Relaxed surfaces of Hf2N3 (Ia-3)

Miller indices refer to the conventional cell with roughly a = 10.1 Å. A slab's termination, or an adsorbate's site, needn't be the most stable one. Unless it was free, the lattice is the bulk crystal's, which may come from another functional.

A (110) slab (32 Hf and 48 N atoms), relaxed in r2SCAN with the first 30 atoms held:
80
Lattice="8.7383 0 0 -2.9128 8.2385 0 0 0 29.1667" pbc="T T F"
N 6.247 3.073 12.914
N 3.896 5.331 12.926
Hf -1.264 7.072 12.856
N -0.422 4.987 13.017
Hf 7.475 1.303 13.092
Hf 1.649 5.422 13.092
N 1.93 3.324 13.167
N 0.815 0.736 13.27
Hf 4.176 3.226 13.328
N 0.815 7.51 13.258
N 3.728 8.232 14.532
Hf 7.089 4.256 14.639
N -2.22 6.437 14.635
N 3.605 1.722 14.773
Hf 1.456 2.06 14.876
Hf 4.369 6.179 14.876
N -0.693 2.397 14.978
N 2.22 5.921 15.116
Hf 1.649 8.102 15.112
N 5.01 4.126 15.219
Hf 7.475 0.893 16.423
N 2.098 3.384 16.481
N -0.815 4.848 16.493
N 0.983 0.795 16.584
Hf 4.176 2.817 16.659
Hf -1.649 6.936 16.659
N 0.422 7.371 16.734
N 5.404 1.046 16.837
N 4.842 7.026 16.825
Hf 1.264 5.285 16.895
N 5.886 5.157 7.21
N 3.524 2.088 7.461
Hf 4.105 0.053 7.716
N 2.138 6.351 7.722
N -0.562 2.094 7.888
Hf 4.264 6.101 7.945
Hf 1.513 1.792 7.954
Hf 7.183 3.906 8.118
N -0.778 8.1 8.079
N 5.061 7.492 9.217
N 5.001 0.674 9.363
N -0.516 5.105 9.431
Hf 1.621 5.093 9.366
Hf 4.135 2.777 9.455
N 3.846 4.916 9.5
N 1.88 2.924 9.622
Hf -1.632 6.937 9.579
Hf 7.12 1.152 9.737
N 6.181 3.159 9.684
N -0.714 8.158 10.963
N 1.915 6.134 11.067
Hf 4.169 6.331 11.125
N -0.404 2.212 11.182
Hf 7.256 4.085 11.339
Hf 4.388 0.028 11.353
N 6.271 6.031 11.398
N 3.865 2.129 11.508
N 6.554 0.103 11.591
Hf 1.646 1.92 11.563
Hf 1.32 2.234 18.01
N 5.186 3.842 18.162
Hf 4.443 0.086 18.278
N 7.856 2.006 18.39
Hf -1.353 4.104 18.393
Hf 4.546 5.823 18.367
N 2.461 6.338 18.541
N 3.185 1.782 18.702
N 0.775 4.182 19.001
N 6.487 6.043 19.201
Hf 4.548 2.848 19.837
N 5.502 0.956 20.017
Hf 1.958 5.294 20.128
Hf 7.293 1.615 20.284
N 6.646 3.49 20.627
N 3.994 4.838 20.556
Hf 6.024 5.366 21.011
N 0.406 5.92 21.568
N 8.358 0.22 21.692
N -0.693 5.896 21.905
N 5.773 7.409 22.023
